Relaxed crystal structures

PbZrO3 (R3c), relaxed in r2SCAN+rVV10:
{"group": "R3c", "cell": {"a": 5.859, "c": 14.447}, "sites": [["Pb", "6a", 0, 0, 0.284], ["Zr", "6a", 0, 0, 0.0134], ["O", "18b", 0.1281, 0.3493, 0.0811]]}

CsInO2 (I-42d), relaxed in r2SCAN+rVV10:
{"group": "I-42d", "cell": {"a": 6.33, "c": 8.196}, "sites": [["In", "4a", 0, 0, 0], ["Cs", "4b", 0, 0, 0.5], ["O", "8d", 0.1295, 0.25, 0.125]]}

Cs3SbO4 (I-43m), relaxed in r2SCAN+rVV10:
{"group": "I-43m", "cell": {"a": 7.359}, "sites": [["Cs", "6b", 0, 0.5, 0.5], ["Sb", "2a", 0, 0, 0], ["O", "8c", 0.1489, 0.1489, 0.1489]]}

CsInO2 (R-3m), relaxed in r2SCAN+rVV10:
{"group": "R-3m", "cell": {"a": 3.407, "c": 19.985}, "sites": [["Cs", "3a", 0, 0, 0], ["In", "3b", 0, 0, 0.5], ["O", "6c", 0, 0, 0.2212]]}

Cs2TeO3 (P321), relaxed in r2SCAN+rVV10:
{"group": "P321", "cell": {"a": 6.723, "c": 7.86}, "sites": [["Cs", "1a", 0, 0, 0], ["Cs", "1b", 0, 0, 0.5], ["Cs", "2d", "1/3", "2/3", 0.6339], ["Te", "2d", "1/3", "2/3", 0.1574], ["O", "6g", 0.1404, 0.3898, 0.2654]]}
